Relaxed surfaces of OsIr2 (Immm)

Miller indices refer to the conventional cell with roughly a = 2.7 Å, b = 8.1 Å, c = 3.8 Å. A slab's termination, or an adsorbate's site, needn't be the most stable one. Unless it was free, the lattice is the bulk crystal's, which may come from another functional.

A (031) slab (8 Ir and 4 Os atoms), relaxed in RPBE:
12
Lattice="2.7408 0 0 1.3704 7.1221 0 0 0 21.1356" pbc="T T F"
Ir 2.741 1.604 7.235
Os 1.371 3.95 7.308
Ir 2.741 6.322 7.266
Ir 2.741 4.773 9.435
Ir 1.37 2.344 9.458
Os 1.371 7.117 9.469
Ir 1.37 0.816 11.677
Os 2.741 3.166 11.667
Ir 1.37 5.51 11.7
Os 2.74 6.333 13.828
Ir 2.74 1.557 13.901
Ir 1.37 3.961 13.87

A (031) slab with N added as an adsorbate (16 Ir, 1 N and 8 Os atoms), relaxed in RPBE with the first 12 atoms held:
25
Lattice="5.4815 0 0 1.3704 7.1221 0 0 0 21.1356" pbc="T T F"
Ir 2.741 1.604 5.985
Ir 5.482 1.604 5.985
Ir 2.741 6.322 6.016
Ir 5.482 6.322 6.016
Os 1.371 3.95 6.058
Os 4.112 3.95 6.058
Ir 1.37 2.344 8.208
Ir 4.111 2.344 8.208
Ir 2.741 4.773 8.185
Ir 5.482 4.773 8.185
Os 1.371 7.117 8.219
Os 4.111 7.117 8.219
Ir 1.356 0.797 10.425
Ir 4.121 0.797 10.431
Os 2.725 3.19 10.43
Os 5.495 3.182 10.423
Ir 1.37 5.517 10.412
Ir 4.113 5.508 10.467
Ir 5.483 1.616 12.626
Ir 4.107 3.904 12.603
Os 2.804 6.367 12.634
Os 5.423 6.366 12.634
Ir 2.739 1.554 12.658
Ir 1.372 3.89 12.674
N 1.376 5.607 13.716

A (031) slab with N added as an adsorbate (16 Ir, 1 N and 8 Os atoms), relaxed in RPBE with the first 12 atoms held:
25
Lattice="5.4815 0 0 1.3704 7.1221 0 0 0 21.1356" pbc="T T F"
Ir 2.741 1.604 5.985
Ir 5.482 1.604 5.985
Ir 2.741 6.322 6.016
Ir 5.482 6.322 6.016
Os 1.371 3.95 6.058
Os 4.112 3.95 6.058
Ir 1.37 2.344 8.208
Ir 4.111 2.344 8.208
Ir 2.741 4.773 8.185
Ir 5.482 4.773 8.185
Os 1.371 7.117 8.219
Os 4.111 7.117 8.219
Ir 1.371 0.812 10.383
Ir 4.107 0.819 10.45
Os 2.719 3.149 10.421
Os 5.497 3.14 10.426
Ir 1.372 5.535 10.444
Ir 4.105 5.533 10.454
Ir 4.115 3.943 12.618
Ir 1.364 4.011 12.615
Os 5.477 6.289 12.561
Ir 2.79 1.59 12.724
Ir 5.435 1.584 12.718
Os 2.741 6.251 12.65
N 1.374 0.69 13.782

A (031) slab with O added as an adsorbate (16 Ir, 1 O and 8 Os atoms), relaxed in RPBE with the first 12 atoms held:
25
Lattice="5.4815 0 0 1.3704 7.1221 0 0 0 21.1356" pbc="T T F"
Ir 2.741 1.604 5.985
Ir 5.482 1.604 5.985
Ir 2.741 6.322 6.016
Ir 5.482 6.322 6.016
Os 1.371 3.95 6.058
Os 4.112 3.95 6.058
Ir 1.37 2.344 8.208
Ir 4.111 2.344 8.208
Ir 2.741 4.773 8.185
Ir 5.482 4.773 8.185
Os 1.371 7.117 8.219
Os 4.111 7.117 8.219
Ir 1.358 0.801 10.419
Ir 4.121 0.799 10.427
Os 2.73 3.188 10.428
Os 5.485 3.176 10.412
Ir 1.37 5.518 10.423
Ir 4.112 5.511 10.466
Ir 2.734 1.56 12.643
Ir 5.491 1.611 12.619
Ir 4.109 3.916 12.604
Os 2.828 6.367 12.636
Os 5.399 6.375 12.638
Ir 1.371 3.905 12.66
O 1.375 5.653 13.852

A (031) slab with O added as an adsorbate (16 Ir, 1 O and 8 Os atoms), relaxed in RPBE with the first 12 atoms held:
25
Lattice="5.4815 0 0 1.3704 7.1221 0 0 0 21.1356" pbc="T T F"
Ir 2.741 1.604 5.985
Ir 5.482 1.604 5.985
Ir 2.741 6.322 6.016
Ir 5.482 6.322 6.016
Os 1.371 3.95 6.058
Os 4.112 3.95 6.058
Ir 1.37 2.344 8.208
Ir 4.111 2.344 8.208
Ir 2.741 4.773 8.185
Ir 5.482 4.773 8.185
Os 1.371 7.117 8.219
Os 4.111 7.117 8.219
Ir 1.37 0.801 10.424
Ir 4.108 0.797 10.421
Os 2.735 3.171 10.433
Os 5.482 3.158 10.439
Ir 1.369 5.518 10.442
Ir 4.113 5.511 10.426
Ir 2.747 1.621 12.645
Ir 1.367 3.931 12.602
Ir 4.115 3.991 12.601
Os 2.805 6.334 12.65
Ir 5.482 1.591 12.68
Os 5.412 6.347 12.651
O 1.367 6.956 13.957

A (031) slab with O added as an adsorbate (16 Ir, 1 O and 8 Os atoms), relaxed in RPBE with the first 12 atoms held:
25
Lattice="5.4815 0 0 1.3704 7.1221 0 0 0 21.1356" pbc="T T F"
Ir 2.741 1.604 5.985
Ir 5.482 1.604 5.985
Ir 2.741 6.322 6.016
Ir 5.482 6.322 6.016
Os 1.371 3.95 6.058
Os 4.112 3.95 6.058
Ir 1.37 2.344 8.208
Ir 4.111 2.344 8.208
Ir 2.741 4.773 8.185
Ir 5.482 4.773 8.185
Os 1.371 7.117 8.219
Os 4.111 7.117 8.219
Ir 1.37 0.8 10.392
Ir 4.107 0.804 10.423
Os 2.732 3.193 10.406
Os 5.485 3.174 10.424
Ir 1.382 5.517 10.436
Ir 4.097 5.538 10.452
Ir 2.749 1.529 12.63
Ir 5.483 1.574 12.634
Ir 4.107 3.901 12.605
Ir 1.377 3.955 12.612
Os 5.507 6.355 12.562
Os 2.707 6.3 13.129
O 2.79 6.294 14.828
